Relaxed structures: I41md TaAs(001) on Im-3m Ta(110)

4 cells of TaAs(001) on 6 of Ta(110), with [1-10] along [1-10]; the film is strained by +1.6% and −4.2% in the plane and +1.5% along its normal. The learned potential PET-MAD placed the film on the substrate, for up to three pairs of terminations. DFT then relaxed up to 6 Å on each side of the interface, with the rest of the substrate held and the rest of the film rigid, and the same atoms of each slab alone.

The interface (16 As and 46 Ta atoms), relaxed in r2SCAN+rVV10:
62
Lattice="-3.8036 2.6896 0 -5.7054 -8.0687 0 0 0 34.56" pbc="T T F"
Ta -6.656 -5.382 6.639
Ta -7.607 -2.692 6.639
Ta -4.754 -2.692 6.639
Ta -5.705 -0.003 6.639
Ta -2.852 -0.003 6.639
Ta -3.803 2.687 6.639
Ta -8.558 -4.035 8.844
Ta -5.705 -4.035 8.844
Ta -6.656 -1.346 8.844
Ta -3.803 -1.346 8.844
Ta -4.754 1.344 8.844
Ta -1.901 1.344 8.844
Ta -6.656 -5.379 11.208
Ta -3.804 -5.379 11.208
Ta -4.755 -2.69 11.208
Ta -1.902 -2.69 11.208
Ta -2.853 0 11.208
Ta 0 0 11.208
Ta -3.804 -1.343 13.427
Ta -2.946 -4.155 13.457
Ta -4.662 1.468 13.459
Ta -7.564 -6.675 13.585
Ta -5.749 -4.08 13.584
Ta -4.755 -6.723 13.669
Ta -1.902 -2.688 15.384
Ta -4.686 -2.575 15.718
Ta -2.922 -0.11 15.72
Ta -3.742 -5.278 16.041
Ta -3.866 2.595 16.043
Ta -6.657 -5.376 16.071
Ta -1.902 -2.683 18.001
Ta -4.755 -6.718 18.246
Ta -5.285 -3.428 18.172
Ta -2.322 0.75 18.172
As -3.804 -1.339 19.01
As -3.318 -4.683 19.072
As -0.485 -0.684 19.073
As -6.656 -5.373 19.161
Ta -5.447 -1.683 21.039
Ta -2.161 -0.994 21.04
Ta -8.345 -5.706 21.076
Ta -4.967 -5.04 21.076
As -6.435 -7.055 22.067
As -6.878 -3.692 22.067
As -3.55 -3.019 22.053
As -4.058 0.342 22.053
Ta -6.656 -5.373 24.02
Ta -3.327 -4.7 24.02
Ta -3.803 -1.338 24.02
Ta -0.475 -0.666 24.02
As -4.755 -6.718 25.031
As -5.231 -3.356 25.031
As -1.902 -2.684 25.031
As -2.378 0.678 25.031
Ta -6.416 -7.056 27.034
Ta -6.892 -3.694 27.034
Ta -3.564 -3.022 27.034
Ta -4.039 0.34 27.034
As -8.322 -5.712 28.024
As -4.994 -5.04 28.024
As -5.469 -1.678 28.024
As -2.141 -1.006 28.024

The strained slab of I41md TaAs(001) alone (16 As and 16 Ta atoms), relaxed in r2SCAN+rVV10:
32
Lattice="-3.8036 2.6896 0 -5.7054 -8.0687 0 0 0 23.04" pbc="T T F"
Ta -4.882 -6.873 6.538
Ta -5.099 -3.186 6.538
Ta -2.029 -2.839 6.538
Ta -2.246 0.849 6.538
As -6.59 -5.245 7.393
As -7.195 -2.124 7.393
As -3.737 -1.211 7.393
As -4.342 1.91 7.393
Ta -8.319 -5.702 9.351
Ta -4.991 -5.029 9.389
Ta -5.466 -1.667 9.351
Ta -2.138 -0.995 9.389
As -6.417 -7.046 10.368
As -6.892 -3.684 10.385
As -3.564 -3.012 10.368
As -4.04 0.35 10.385
Ta -6.654 -5.365 12.327
Ta -3.326 -4.693 12.327
Ta -3.801 -1.331 12.327
Ta -0.473 -0.658 12.327
As -4.753 -6.711 13.338
As -5.229 -3.349 13.338
As -1.901 -2.676 13.338
As -2.376 0.686 13.338
Ta -6.415 -7.048 15.34
Ta -6.89 -3.687 15.34
Ta -3.562 -3.014 15.34
Ta -4.038 0.348 15.34
As -8.32 -5.705 16.331
As -4.992 -5.032 16.331
As -5.468 -1.671 16.331
As -2.14 -0.998 16.331
